Relaxed point defects in ScNi4In (F-43m)

Each is one defect in a periodic cell, named by the atoms that it adds and removes. Nearby atoms may have rearranged, and its site needn't be the most stable one. Unless it was free, the lattice is the bulk crystal's, which may come from another functional.

One interstitial H atom (HIn2Ni8Sc2), relaxed in r2SCAN with the lattice free:
13
Lattice="-3.4394 -0.0001 3.4395 3.4438 0.0047 3.4437 0.0048 6.8966 0.0049" pbc="T T T"
Ni -0.83 0.845 2.492
Ni 0.897 6.024 2.561
Sc 0.035 3.415 3.358
Ni 0.887 0.858 4.209
Ni 2.606 2.558 4.209
Ni -2.553 4.206 4.209
Ni -0.762 6.024 4.219
H -2.294 5.743 4.468
In -1.709 1.722 5.053
In 1.754 5.15 5.076
Ni 0.887 2.558 5.929
Ni -0.815 4.262 5.947
Sc -0.015 0.038 6.747
